Relaxed structures from a DFT study of these cases:
- a Si dangling bond (backed by two Si and one O) with B in place of the Si near the interface of HfO2 on Si(001)
- a Si dangling bond (backed by two Si and one O) near the interface of HfO2 on Si(001)

They can include metastable forms and reference structures, such as a clean host or a free molecule. Learned potentials proposed many of the starting structures, and made any amorphous part.

A periodic cell (BH3Hf39O90Si103, charge -4), relaxed in r2SCAN:
236
Lattice="10.8885 0 0 0 10.8885 0 -0.3885 -0.5417 31.6355" pbc="T T T"
O 1.301 9.321 0.138
O 1.194 4.142 0.23
Si 7.595 8.349 0.384
Si 0.148 10.466 0.421
Si 5.303 10.668 0.431
Si 2.398 3.059 0.553
Si 7.396 3.145 0.734
Si 5.805 4.942 0.732
Si 10.868 5.168 0.669
Si 2.359 8.201 0.715
Si 1.226 1.299 1.686
Si 9.296 9.449 1.677
Si 6.495 1.29 1.819
Si 9.288 3.991 1.905
Si 3.96 4.084 1.935
Si 6.671 6.764 1.896
Si 3.897 9.478 1.898
Si 1.118 6.723 1.994
Si 8.01 -0.034 3.085
Si 10.697 2.575 3.132
Si 2.537 0.006 3.181
Si 5.254 8.086 3.221
Si 10.587 8.126 3.193
Si 5.196 2.616 3.264
Si 2.58 5.43 3.277
Si 8.042 5.445 3.277
Si 1.175 3.988 4.528
Si 1.132 9.499 4.525
Si 6.654 9.492 4.511
Si 3.867 1.289 4.647
Si 9.347 1.274 4.556
Si 6.616 4.025 4.564
Si 3.903 6.776 4.653
Si 9.366 6.774 4.666
Si 5.28 -0.066 5.921
Si 10.681 -0.053 5.939
Si 8.006 2.651 5.913
Si 10.746 5.376 5.929
Si 2.51 8.141 5.929
Si 7.977 8.142 5.942
Si 2.521 2.668 5.958
Si 5.259 5.389 5.957
Si 1.159 1.303 7.301
Si 6.634 1.299 7.301
Si 3.9 4.022 7.324
Si 9.366 4.017 7.276
Si 1.196 6.745 7.315
Si 6.627 6.769 7.297
Si 3.908 9.473 7.284
Si 9.343 9.473 7.325
Si 2.558 -0.045 8.631
Si 8.019 5.409 8.619
Si 7.988 -0.052 8.69
Si 5.268 2.652 8.672
Si 10.707 2.672 8.66
Si 2.561 5.396 8.696
Si 5.25 8.102 8.654
Si 10.704 8.099 8.671
Si 3.883 1.292 10.041
Si 9.361 1.324 10.038
Si 6.662 4.056 9.987
Si 9.358 6.727 10.047
Si 1.214 9.474 10.006
Si 6.601 9.455 10.048
Si 1.186 4.013 10.055
Si 3.939 6.745 10.062
Si 5.232 -0.06 11.401
Si -0.13 -0.035 11.354
Si 2.536 2.651 11.424
Si 8.018 2.731 11.361
Si 5.309 5.363 11.395
Si 10.735 5.387 11.423
Si 7.951 8.048 11.385
Si 2.566 8.123 11.378
Si 9.37 9.453 12.608
Si 6.581 1.411 12.65
Si 1.169 1.306 12.83
Si 3.942 4.003 12.756
Si 9.376 4.039 12.814
Si 1.269 6.735 12.752
Si 6.645 6.668 12.84
Si 3.888 9.454 12.813
Si 8.013 0.04 13.8
Si 10.71 8.116 13.945
Si 2.66 5.388 14.099
Si 5.233 8.033 14.146
Si 2.532 -0.05 14.203
Si -0.157 2.688 14.22
Si 5.316 2.674 14.164
Si 8.001 5.308 14.255
Si 6.691 9.581 15.115
Si 9.105 1.377 15.366
Si 9.5 6.747 15.41
Si 1.095 9.415 15.433
Si 1.329 4.081 15.538
Si 3.973 1.289 15.564
Si 6.715 3.853 15.703
Si 3.966 6.657 15.659
B 7.43 2.039 16.3
Si 8.148 8.348 16.379
Si 10.305 -0.24 16.494
Si 2.025 7.611 16.606
Si 5.604 0.005 16.689
Si 0.387 5.888 16.691
Si 2.95 2.967 16.884
Si 5.232 5.14 17.09
O 6.717 1.181 17.158
O 9.176 9.511 17.193
O 7.044 7.657 17.335
O 4.091 3.982 17.648
O 10.617 0.435 17.999
H 2.247 8.099 17.993
O 5.103 9.949 17.99
O 0.001 5.447 18.221
O 2.396 2.355 18.325
O 5.798 5.747 18.536
Hf 6.006 8.019 18.974
Hf 9.231 10.256 19.252
Hf 0.992 1.408 19.41
O 7.716 9.016 19.421
O 1.698 10.322 19.544
O 3.94 7.923 19.576
Hf 3.71 10.026 19.673
O 10.588 2.866 19.766
O 8.08 0.918 19.861
O 4.325 1.1 19.937
Hf 10.139 4.894 19.933
O 8.607 6.196 19.868
O 5.96 3.038 20.058
Hf 3.918 3.203 20.097
O 10.115 8.788 20.298
Hf 6.828 5.001 20.398
O 2.479 4.599 20.462
O 8.5 3.8 20.58
O 6.526 7.165 20.724
O 5.487 9.788 20.653
O 10.488 0.409 20.76
Hf 6.249 0.961 20.763
O 2.07 1.996 21.05
O 4.815 5.11 21.024
Hf 3.357 6.659 21.117
Hf 8.384 7.883 21.158
Hf 9.225 2.051 21.328
O 0.352 5.307 21.539
Hf 0.871 9.621 21.454
O 1.527 7.683 21.569
O 2.968 10.108 21.624
O 7.626 9.933 21.907
O 7.348 1.98 22.174
O 4.007 2.949 22.194
Hf 1.688 3.835 22.254
O 4.434 7.702 22.327
O 9.151 6.391 22.434
O -0.222 2.854 22.541
O 6.907 4.987 22.471
O 5.259 0.555 22.647
Hf 3.211 0.926 22.701
Hf 5.704 9.164 22.744
O 3.041 5.474 22.925
O 10.198 8.773 22.859
Hf 0.178 6.796 22.993
O 1.079 -0.205 23.246
Hf 5.02 4.562 23.18
O 7.411 7.99 23.244
O 9.225 0.795 23.426
O 2.048 2.295 23.671
Hf 8.629 9.78 23.717
Hf 7.841 6.034 24.011
Hf 0.216 1.519 24.073
Hf 6.812 1.52 24.083
O 0.876 5.076 24.065
O 5.976 3.263 24.342
O 1.662 7.764 24.337
O 6.666 10.392 24.425
O 3.324 -0.2 24.472
O 5.738 6.014 24.512
O 9.957 6.689 24.847
O 4.973 8.622 24.758
Hf 2.631 6.021 24.954
O 3.676 4.271 25.098
O 8.558 4.449 25.23
Hf 1.674 9.62 25.248
O 0.26 2.898 25.533
O 5.156 1.377 25.627
O 8.835 9.643 25.715
O 0.743 0.446 25.782
O 7.993 1.541 25.783
Hf 10.537 4.848 25.779
O 7.67 7.075 25.837
Hf 4.786 10.311 25.896
Hf 5.696 7.29 26.095
Hf 4.394 3.027 26.423
O 3.686 6.865 26.486
O 1.437 5.71 26.563
Hf 9.433 7.808 26.573
O 0.349 8.768 26.688
O 3.051 9.542 26.771
Hf 7.829 3.299 26.877
O 5.973 4.188 26.899
O 6.22 9.215 27.061
Hf 8.013 -0.13 27.341
Hf 0.495 1.857 27.354
O 2.526 2.714 27.353
O 9.809 3.422 27.364
O 9.911 6.033 27.523
O 9.829 0.535 27.861
O 4.517 0.328 27.963
O 7.121 1.702 28.059
O 6.136 6.74 28.111
Hf 2.423 6.719 28.154
O 8.931 8.934 28.219
O 1.448 0.255 28.542
O 3.722 5.279 28.658
Hf -0.064 9.757 28.711
O 4.761 2.95 28.773
O 7.855 4.335 28.753
Hf 3.123 9.968 28.828
Hf 5.888 4.897 28.905
Hf 10.144 4.666 29.039
O 1.616 8.499 28.982
O 0.557 3.004 29.089
O 4.269 8.338 29.136
O 6.928 -0.464 29.208
Hf 2.53 3.633 29.181
O 1.253 5.402 29.187
Hf 6.282 8.472 29.218
Hf 5.657 1.172 29.327
O 7.443 7.338 30.47
O 10.228 10.268 30.524
O 4.379 -0.124 30.591
O 2.781 2.418 30.74
O 5.361 4.868 30.8
H 7.216 2.26 30.87
O 9.799 5.13 30.915
H 2.623 6.991 31.183
O 6.002 8.956 31.503

A periodic cell (BH3Hf39O90Si103, charge -3, net moment 1 μB), relaxed in r2SCAN:
236
Lattice="10.8885 0 0 0 10.8885 0 -0.3885 -0.5417 31.6355" pbc="T T T"
O 1.317 9.327 0.153
O 1.197 4.141 0.254
Si 7.619 8.36 0.387
Si 0.158 10.468 0.416
Si 5.332 10.685 0.433
Si 2.406 3.062 0.555
Si 7.425 3.158 0.748
Si 5.821 4.957 0.735
Si 10.872 5.174 0.667
Si 2.377 8.204 0.714
Si 1.235 1.3 1.69
Si 9.313 9.459 1.691
Si 6.517 1.307 1.841
Si 9.301 4.006 1.926
Si 3.97 4.091 1.94
Si 6.687 6.777 1.905
Si 3.915 9.486 1.899
Si 1.13 6.729 1.993
Si 8.013 -0.035 3.106
Si 10.715 2.582 3.147
Si 2.546 0.006 3.189
Si 5.27 8.1 3.235
Si 10.607 8.133 3.206
Si 5.206 2.63 3.284
Si 2.586 5.429 3.285
Si 8.051 5.455 3.296
Si 1.186 3.994 4.541
Si 1.146 9.504 4.533
Si 6.662 9.497 4.532
Si 9.352 1.28 4.558
Si 6.625 4.037 4.579
Si 3.871 1.296 4.651
Si 3.91 6.783 4.65
Si 9.377 6.784 4.675
Si 5.287 -0.061 5.928
Si 10.689 -0.053 5.94
Si 8.008 2.659 5.917
Si 10.754 5.38 5.938
Si 2.517 8.146 5.933
Si 2.524 2.673 5.967
Si 5.267 5.395 5.963
Si 7.984 8.147 5.954
Si 1.16 1.309 7.307
Si 6.639 1.305 7.307
Si 3.902 4.032 7.331
Si 9.369 4.025 7.282
Si 1.203 6.751 7.323
Si 6.634 6.773 7.306
Si 3.911 9.479 7.29
Si 9.348 9.482 7.333
Si 2.554 -0.043 8.633
Si 8.019 5.41 8.623
Si 7.989 -0.047 8.694
Si 5.273 2.659 8.674
Si 10.71 2.677 8.664
Si 2.561 5.4 8.701
Si 5.254 8.108 8.657
Si 10.709 8.104 8.674
Si 3.882 1.297 10.036
Si 9.361 1.329 10.039
Si 6.663 4.06 9.989
Si 9.358 6.732 10.045
Si 1.214 9.479 10.006
Si 6.601 9.461 10.047
Si 1.187 4.019 10.055
Si 3.94 6.751 10.062
Si 5.23 -0.055 11.395
Si -0.13 -0.031 11.35
Si 2.535 2.652 11.421
Si 8.016 2.733 11.361
Si 5.31 5.369 11.393
Si 10.735 5.392 11.422
Si 2.566 8.126 11.377
Si 7.949 8.052 11.381
Si 6.578 1.413 12.647
Si 9.368 9.457 12.602
Si 3.942 4.008 12.75
Si 1.169 1.309 12.826
Si 9.373 4.044 12.811
Si 1.266 6.739 12.751
Si 6.643 6.674 12.838
Si 3.885 9.46 12.808
Si 8.01 0.041 13.793
Si 10.705 8.119 13.942
Si 2.659 5.39 14.094
Si 5.229 8.04 14.139
Si 2.531 -0.046 14.196
Si -0.16 2.692 14.211
Si 5.309 2.678 14.156
Si 7.996 5.312 14.248
Si 6.688 9.583 15.111
Si 9.108 1.378 15.358
Si 9.491 6.75 15.405
Si 1.093 9.419 15.425
Si 1.323 4.083 15.529
Si 3.968 1.293 15.558
Si 6.707 3.863 15.694
Si 3.961 6.665 15.65
B 7.432 2.048 16.298
Si 8.139 8.348 16.382
Si 10.299 -0.242 16.498
Si 2.017 7.614 16.608
Si 5.598 0.006 16.686
Si 0.377 5.886 16.689
Si 2.942 2.967 16.883
O 6.714 1.187 17.14
Si 5.223 5.144 17.09
O 9.171 9.509 17.189
O 7.029 7.66 17.329
O 4.08 3.988 17.635
O 10.61 0.435 17.997
H 2.231 8.089 17.999
O 5.098 9.955 17.985
O -0.002 5.444 18.217
O 2.389 2.351 18.318
O 5.789 5.748 18.532
Hf 6.001 8.019 18.981
Hf 9.229 10.253 19.255
Hf 0.99 1.406 19.413
O 7.715 9.012 19.417
O 1.692 10.318 19.54
O 3.934 7.921 19.57
Hf 3.703 10.024 19.673
O 10.584 2.863 19.765
O 8.075 0.916 19.857
O 4.322 1.095 19.936
Hf 10.133 4.89 19.932
O 8.601 6.192 19.861
O 5.958 3.035 20.05
Hf 3.917 3.199 20.106
O 10.114 8.782 20.292
Hf 6.825 4.996 20.398
O 2.475 4.593 20.461
O 8.497 3.798 20.581
O 5.484 9.779 20.646
O 6.523 7.161 20.725
O 10.484 0.405 20.759
Hf 6.246 0.953 20.761
O 2.068 1.991 21.049
O 4.811 5.103 21.023
Hf 3.352 6.653 21.113
Hf 8.385 7.878 21.155
Hf 9.22 2.047 21.328
O 0.347 5.301 21.536
Hf 0.866 9.614 21.452
O 1.523 7.677 21.567
O 2.962 10.103 21.621
O 7.621 9.929 21.902
O 7.341 1.977 22.17
O 4.009 2.938 22.196
Hf 1.68 3.829 22.253
O 4.428 7.697 22.323
O 9.146 6.382 22.428
O -0.226 2.847 22.541
O 6.902 4.98 22.469
O 5.256 0.544 22.646
Hf 3.208 0.918 22.702
Hf 5.701 9.154 22.738
O 10.19 8.764 22.85
O 3.038 5.468 22.921
Hf 0.171 6.79 22.989
O 1.073 -0.218 23.249
Hf 5.017 4.554 23.18
O 7.408 7.985 23.243
O 9.218 0.791 23.421
O 2.043 2.286 23.669
Hf 8.625 9.774 23.712
Hf 7.835 6.03 24.005
Hf 0.212 1.509 24.07
Hf 6.807 1.515 24.076
O 0.872 5.069 24.06
O 5.978 3.26 24.349
O 1.654 7.757 24.338
O 6.663 10.385 24.428
O 3.319 -0.211 24.473
O 5.73 6.008 24.509
O 9.95 6.682 24.843
O 4.969 8.613 24.755
Hf 2.627 6.015 24.944
O 3.669 4.262 25.09
O 8.552 4.442 25.221
Hf 1.673 9.613 25.247
O 0.255 2.888 25.532
O 5.15 1.37 25.617
O 8.843 9.636 25.71
O 0.739 0.435 25.783
O 7.991 1.535 25.778
Hf 10.528 4.836 25.769
O 7.663 7.066 25.836
Hf 4.791 10.303 25.887
Hf 5.687 7.28 26.091
Hf 4.386 3.02 26.413
O 3.676 6.853 26.487
O 1.427 5.693 26.553
Hf 9.425 7.798 26.568
O 0.35 8.751 26.702
O 3.057 9.528 26.773
Hf 7.818 3.298 26.863
O 5.959 4.189 26.896
O 6.228 9.213 27.055
Hf 8.013 -0.128 27.327
O 2.519 2.71 27.35
Hf 0.49 1.848 27.352
O 9.796 3.409 27.36
O 9.905 6.021 27.517
O 9.828 0.521 27.861
O 4.513 0.331 27.955
O 7.118 1.707 28.049
Hf 2.382 6.695 28.133
O 6.13 6.738 28.111
O 8.919 8.922 28.217
O 1.446 0.243 28.543
O 7.845 4.336 28.748
O 3.703 5.286 28.672
Hf -0.061 9.745 28.699
O 4.751 2.953 28.772
Hf 3.13 9.955 28.816
Hf 5.876 4.895 28.897
Hf 10.12 4.651 29.031
O 1.633 8.485 28.983
O 0.546 2.993 29.091
O 6.935 -0.453 29.201
Hf 2.52 3.628 29.174
O 1.23 5.388 29.183
O 4.326 8.39 29.185
Hf 6.324 8.476 29.202
Hf 5.652 1.172 29.308
O 7.465 7.344 30.481
O 10.231 10.251 30.521
O 4.406 -0.08 30.62
O 2.783 2.425 30.744
O 5.373 4.859 30.803
H 7.228 2.281 30.888
O 9.794 5.121 30.918
H 2.64 6.99 31.185
O 6.046 8.984 31.539

A periodic cell (BH3Hf39O90Si103, charge -2), relaxed in r2SCAN:
236
Lattice="10.8885 0 0 0 10.8885 0 -0.3885 -0.5417 31.6355" pbc="T T T"
O 1.331 9.332 0.16
O 1.198 4.139 0.27
Si 7.633 8.37 0.389
Si 0.165 10.467 0.411
Si 5.354 10.7 0.437
Si 2.41 3.063 0.554
Si 5.83 4.963 0.732
Si 10.873 5.176 0.664
Si 2.392 8.207 0.709
Si 7.442 3.164 0.751
Si 1.239 1.301 1.692
Si 9.325 9.464 1.702
Si 6.532 1.32 1.857
Si 9.308 4.013 1.937
Si 3.978 4.094 1.942
Si 6.697 6.782 1.907
Si 3.929 9.491 1.897
Si 1.14 6.733 1.989
Si 8.015 -0.035 3.125
Si 2.551 0.004 3.196
Si 10.727 2.588 3.161
Si 5.283 8.109 3.245
Si 10.624 8.137 3.218
Si 5.217 2.642 3.3
Si 2.589 5.428 3.291
Si 8.054 5.458 3.31
Si 1.156 9.507 4.543
Si 6.669 9.5 4.548
Si 9.358 1.286 4.563
Si 1.194 3.998 4.553
Si 6.632 4.046 4.595
Si 3.915 6.788 4.649
Si 3.876 1.301 4.654
Si 9.383 6.789 4.68
Si 5.293 -0.058 5.938
Si 10.698 -0.052 5.947
Si 8.009 2.667 5.928
Si 10.761 5.384 5.949
Si 2.523 8.151 5.942
Si 2.526 2.677 5.977
Si 5.273 5.4 5.974
Si 7.989 8.151 5.966
Si 1.163 1.313 7.317
Si 6.642 1.309 7.316
Si 3.905 4.037 7.339
Si 9.373 4.031 7.292
Si 1.209 6.756 7.333
Si 6.639 6.777 7.316
Si 3.915 9.484 7.299
Si 9.353 9.487 7.342
Si 2.553 -0.041 8.639
Si 8.02 5.413 8.631
Si 7.99 -0.043 8.701
Si 5.277 2.664 8.68
Si 10.715 2.682 8.672
Si 2.562 5.403 8.708
Si 5.258 8.113 8.664
Si 10.714 8.108 8.68
Si 3.884 1.301 10.036
Si 9.364 1.333 10.043
Si 6.665 4.064 9.993
Si 9.359 6.737 10.049
Si 1.216 9.482 10.01
Si 1.19 4.024 10.062
Si 3.941 6.756 10.065
Si 6.603 9.466 10.05
Si -0.129 -0.027 11.35
Si 5.228 -0.052 11.394
Si 2.538 2.653 11.422
Si 8.016 2.733 11.362
Si 5.313 5.374 11.392
Si 10.735 5.397 11.423
Si 2.566 8.127 11.379
Si 7.949 8.055 11.382
Si 6.577 1.413 12.643
Si 9.368 9.462 12.6
Si 3.946 4.013 12.747
Si 1.17 1.31 12.824
Si 9.372 4.047 12.809
Si 1.264 6.743 12.752
Si 6.641 6.68 12.836
Si 3.883 9.464 12.806
Si 8.007 0.04 13.79
Si 10.7 8.122 13.944
Si 5.303 2.678 14.15
Si 2.659 5.391 14.095
Si 5.226 8.045 14.136
Si 2.531 -0.045 14.193
Si -0.159 2.697 14.202
Si 7.995 5.316 14.242
Si 6.688 9.581 15.111
Si 9.12 1.375 15.35
Si 9.483 6.752 15.404
Si 1.092 9.422 15.424
Si 1.318 4.083 15.524
Si 3.961 1.295 15.555
Si 3.956 6.674 15.647
Si 6.699 3.877 15.688
B 7.441 2.06 16.302
Si 8.128 8.345 16.39
Si 10.291 -0.25 16.509
Si 2.008 7.617 16.617
Si 5.59 0.004 16.684
Si 0.366 5.881 16.692
Si 2.933 2.964 16.885
O 6.713 1.195 17.11
Si 5.209 5.145 17.095
O 9.165 9.504 17.191
O 7.012 7.657 17.327
O 4.067 3.991 17.624
O 10.601 0.432 17.999
H 2.21 8.076 18.014
O 5.096 9.963 17.983
O -0.005 5.439 18.217
O 2.38 2.342 18.311
O 5.779 5.745 18.532
Hf 5.994 8.016 18.992
Hf 9.225 10.248 19.264
Hf 0.986 1.403 19.42
O 7.713 9.004 19.415
O 1.685 10.312 19.537
O 3.927 7.916 19.564
Hf 3.695 10.021 19.676
O 10.577 2.857 19.764
O 8.069 0.912 19.852
O 4.319 1.089 19.936
Hf 10.127 4.884 19.936
O 8.594 6.184 19.856
O 5.957 3.029 20.043
Hf 3.917 3.192 20.122
O 10.112 8.773 20.291
Hf 6.821 4.987 20.404
O 2.47 4.585 20.463
O 8.493 3.792 20.586
O 5.481 9.767 20.64
O 6.518 7.153 20.727
O 10.478 0.398 20.761
Hf 6.242 0.941 20.762
O 4.807 5.093 21.025
O 2.066 1.985 21.051
Hf 3.345 6.644 21.113
Hf 8.383 7.871 21.156
Hf 9.213 2.04 21.332
O 0.342 5.295 21.536
Hf 0.861 9.604 21.454
O 1.519 7.669 21.568
O 2.957 10.097 21.62
O 7.617 9.925 21.898
O 7.331 1.971 22.167
O 4.011 2.926 22.202
Hf 1.672 3.823 22.256
O 4.421 7.691 22.319
O 9.14 6.373 22.424
O -0.232 2.84 22.541
O 6.897 4.973 22.47
O 5.251 0.529 22.645
Hf 3.203 0.908 22.707
Hf 5.697 9.144 22.737
O 10.182 8.756 22.845
O 3.033 5.461 22.92
Hf 0.164 6.784 22.988
Hf 5.013 4.547 23.184
O 7.405 7.98 23.241
O 1.068 -0.23 23.252
O 9.212 0.786 23.415
O 2.037 2.278 23.669
Hf 8.62 9.769 23.71
Hf 7.83 6.025 24.004
Hf 0.206 1.5 24.071
Hf 6.801 1.509 24.074
O 0.866 5.061 24.057
O 1.646 7.749 24.339
O 5.983 3.259 24.355
O 6.66 10.378 24.431
O 3.312 -0.221 24.475
O 5.722 6.004 24.507
O 9.942 6.675 24.84
O 4.964 8.605 24.752
Hf 2.622 6.006 24.939
O 3.663 4.252 25.085
O 8.545 4.436 25.215
Hf 1.669 9.604 25.246
O 0.247 2.878 25.532
O 5.142 1.366 25.606
O 8.848 9.63 25.707
O 0.733 0.424 25.785
O 7.989 1.529 25.773
Hf 10.519 4.825 25.764
O 7.654 7.058 25.837
Hf 4.793 10.298 25.881
Hf 5.678 7.272 26.09
Hf 4.377 3.012 26.41
O 1.417 5.677 26.545
O 3.666 6.842 26.488
Hf 9.416 7.79 26.565
O 0.348 8.737 26.712
O 3.06 9.513 26.773
Hf 7.805 3.297 26.853
O 5.946 4.189 26.894
O 6.229 9.211 27.05
Hf 8.01 -0.127 27.317
O 2.509 2.705 27.348
Hf 0.482 1.84 27.352
O 9.784 3.398 27.357
O 9.899 6.01 27.513
O 4.506 0.332 27.945
O 9.825 0.51 27.862
O 7.111 1.709 28.039
Hf 2.351 6.678 28.12
O 6.121 6.738 28.111
O 8.908 8.912 28.216
O 1.442 0.233 28.544
O 7.834 4.336 28.744
O 3.685 5.289 28.679
Hf -0.064 9.734 28.691
O 4.739 2.955 28.77
Hf 3.129 9.943 28.8
Hf 5.863 4.894 28.889
Hf 10.1 4.64 29.025
O 1.642 8.472 28.985
O 0.534 2.984 29.092
O 6.938 -0.445 29.194
Hf 2.509 3.624 29.169
O 1.211 5.377 29.182
O 4.365 8.431 29.224
Hf 6.353 8.48 29.189
Hf 5.644 1.171 29.293
O 7.48 7.351 30.489
O 10.228 10.238 30.521
O 4.43 -0.044 30.644
O 2.78 2.427 30.745
O 5.374 4.856 30.803
H 7.247 2.285 30.898
O 9.786 5.112 30.92
H 2.655 6.988 31.185
O 6.077 9.005 31.567

A periodic cell (BH3Hf39O90Si103, charge -1, net moment 1 μB), relaxed in r2SCAN:
236
Lattice="10.8885 0 0 0 10.8885 0 -0.3885 -0.5417 31.6355" pbc="T T T"
O 1.336 9.336 0.159
O 1.198 4.139 0.273
Si 7.641 8.375 0.382
Si 0.168 10.469 0.402
Si 5.367 10.709 0.432
Si 2.412 3.064 0.543
Si 7.451 3.168 0.741
Si 5.835 4.964 0.722
Si 10.874 5.179 0.654
Si 2.399 8.209 0.695
Si 1.242 1.303 1.682
Si 9.332 9.466 1.696
Si 6.543 1.327 1.852
Si 9.31 4.016 1.931
Si 3.982 4.095 1.931
Si 6.701 6.785 1.898
Si 3.935 9.493 1.884
Si 1.146 6.735 1.975
Si 8.02 -0.032 3.12
Si 2.556 0.004 3.185
Si 10.732 2.591 3.154
Si 5.288 8.113 3.236
Si 10.633 8.14 3.209
Si 5.223 2.648 3.293
Si 2.592 5.429 3.281
Si 8.056 5.46 3.303
Si 1.198 4.002 4.543
Si 1.162 9.509 4.533
Si 6.672 9.502 4.539
Si 3.88 1.303 4.64
Si 9.361 1.289 4.554
Si 6.634 4.05 4.588
Si 3.918 6.791 4.635
Si 9.388 6.791 4.667
Si 5.296 -0.056 5.932
Si 10.704 -0.051 5.94
Si 8.01 2.672 5.923
Si 10.763 5.385 5.943
Si 2.524 8.154 5.936
Si 2.53 2.68 5.969
Si 5.275 5.402 5.968
Si 7.993 8.154 5.96
Si 1.167 1.316 7.309
Si 6.644 1.312 7.31
Si 3.906 4.039 7.332
Si 9.375 4.035 7.286
Si 1.209 6.758 7.326
Si 6.64 6.78 7.308
Si 3.917 9.486 7.292
Si 9.356 9.489 7.335
Si 2.555 -0.039 8.637
Si 8.02 5.412 8.631
Si 7.992 -0.044 8.698
Si 5.278 2.668 8.679
Si 10.718 2.685 8.669
Si 2.562 5.404 8.707
Si 5.26 8.118 8.662
Si 10.715 8.113 8.68
Si 3.884 1.304 10.034
Si 9.365 1.335 10.037
Si 6.665 4.066 9.993
Si 9.359 6.739 10.045
Si 1.217 9.485 10.008
Si 6.604 9.468 10.047
Si 1.188 4.026 10.059
Si 3.941 6.76 10.06
Si 5.229 -0.052 11.396
Si -0.128 -0.025 11.352
Si 2.539 2.656 11.425
Si 8.018 2.735 11.364
Si 5.312 5.377 11.394
Si 10.731 5.396 11.425
Si 2.565 8.132 11.381
Si 7.948 8.058 11.385
Si 6.582 1.411 12.643
Si 9.367 9.466 12.599
Si 3.946 4.016 12.748
Si 1.258 6.748 12.749
Si 1.173 1.312 12.826
Si 9.37 4.047 12.812
Si 6.637 6.684 12.838
Si 3.883 9.466 12.807
Si 8.007 0.037 13.802
Si 10.698 8.126 13.956
Si 2.655 5.394 14.102
Si 5.223 8.05 14.143
Si 2.533 -0.045 14.199
Si -0.16 2.699 14.206
Si 5.301 2.682 14.153
Si 7.993 5.317 14.248
Si 6.688 9.577 15.121
Si 9.127 1.374 15.358
Si 9.476 6.752 15.412
Si 1.096 9.422 15.434
Si 1.313 4.082 15.526
Si 3.96 1.299 15.557
Si 6.694 3.885 15.695
Si 3.951 6.68 15.652
B 7.447 2.068 16.314
Si 8.121 8.341 16.412
Si 10.289 -0.254 16.529
Si 2.002 7.615 16.637
Si 5.586 0.005 16.695
Si 0.357 5.874 16.705
Si 2.926 2.962 16.892
O 6.713 1.198 17.104
Si 5.2 5.149 17.108
O 9.164 9.499 17.196
O 6.994 7.655 17.33
O 4.056 3.994 17.615
O 10.593 0.431 18.01
H 2.191 8.058 18.038
O 5.088 9.968 17.983
O -0.006 5.433 18.225
O 2.368 2.332 18.304
O 5.767 5.745 18.539
Hf 5.988 8.015 19.014
Hf 9.222 10.248 19.282
Hf 0.985 1.404 19.436
O 7.714 8.998 19.413
O 1.68 10.308 19.538
O 3.921 7.915 19.563
Hf 3.689 10.021 19.686
O 10.572 2.854 19.768
O 8.067 0.914 19.856
O 4.321 1.086 19.936
O 8.587 6.177 19.85
O 5.96 3.028 20.042
Hf 10.12 4.88 19.95
Hf 3.923 3.189 20.149
O 10.113 8.767 20.293
Hf 6.823 4.98 20.418
O 2.471 4.58 20.468
O 8.494 3.79 20.606
O 5.482 9.757 20.635
O 6.518 7.149 20.738
O 10.476 0.395 20.769
Hf 6.241 0.933 20.768
O 4.807 5.086 21.034
O 2.069 1.982 21.057
Hf 3.34 6.639 21.118
Hf 8.386 7.868 21.162
Hf 9.209 2.034 21.348
O 0.344 5.293 21.539
Hf 0.859 9.598 21.459
O 1.519 7.665 21.569
O 2.954 10.093 21.623
O 7.62 9.921 21.892
O 7.322 1.967 22.173
O 4.019 2.916 22.213
Hf 1.668 3.822 22.265
O 4.418 7.689 22.319
O 9.138 6.365 22.419
O -0.231 2.839 22.545
O 6.897 4.963 22.478
O 5.248 0.514 22.646
Hf 3.201 0.899 22.718
Hf 5.698 9.136 22.739
O 10.179 8.751 22.842
O 3.032 5.459 22.92
Hf 0.162 6.781 22.99
Hf 5.012 4.545 23.195
O 7.41 7.979 23.242
O 1.068 -0.234 23.255
O 9.214 0.786 23.407
O 2.036 2.274 23.673
Hf 8.621 9.77 23.71
Hf 7.83 6.024 24.006
Hf 0.205 1.496 24.075
Hf 6.795 1.507 24.081
O 0.865 5.058 24.056
O 1.641 7.748 24.339
O 5.979 3.258 24.374
O 6.665 10.375 24.43
O 3.308 -0.226 24.48
O 5.722 6.005 24.506
O 4.965 8.603 24.749
O 9.939 6.673 24.837
Hf 2.62 6.007 24.938
O 3.661 4.253 25.081
O 8.545 4.434 25.21
Hf 1.665 9.6 25.248
O 0.246 2.875 25.533
O 5.14 1.358 25.601
O 8.855 9.629 25.704
O 0.729 0.419 25.787
O 7.993 1.529 25.769
Hf 10.517 4.821 25.761
O 7.652 7.055 25.838
Hf 4.793 10.293 25.881
Hf 5.676 7.27 26.089
Hf 4.381 3.011 26.4
O 1.414 5.673 26.542
O 3.663 6.841 26.487
Hf 9.413 7.787 26.564
O 0.349 8.73 26.72
Hf 7.803 3.299 26.848
O 3.06 9.504 26.774
O 5.943 4.195 26.891
O 6.231 9.211 27.047
Hf 8.011 -0.123 27.31
O 2.51 2.705 27.34
Hf 0.482 1.839 27.352
O 9.78 3.396 27.356
O 9.897 6.007 27.51
O 4.503 0.333 27.94
O 9.825 0.508 27.862
O 7.108 1.713 28.029
Hf 2.339 6.675 28.113
O 6.118 6.741 28.109
O 8.903 8.909 28.214
O 1.441 0.231 28.545
O 7.83 4.338 28.741
O 3.68 5.295 28.679
Hf -0.064 9.732 28.684
O 4.737 2.959 28.765
Hf 3.129 9.939 28.793
Hf 5.86 4.897 28.881
Hf 10.096 4.637 29.02
O 1.646 8.47 28.988
O 0.535 2.983 29.09
O 6.941 -0.438 29.189
Hf 2.51 3.625 29.158
O 1.206 5.375 29.181
O 4.384 8.453 29.242
Hf 6.367 8.486 29.178
Hf 5.641 1.174 29.281
O 7.489 7.356 30.487
O 10.224 10.236 30.518
O 4.442 -0.024 30.653
O 2.782 2.429 30.739
O 5.371 4.858 30.799
H 7.27 2.286 30.895
O 9.78 5.113 30.918
H 2.661 6.988 31.173
O 6.093 9.016 31.578
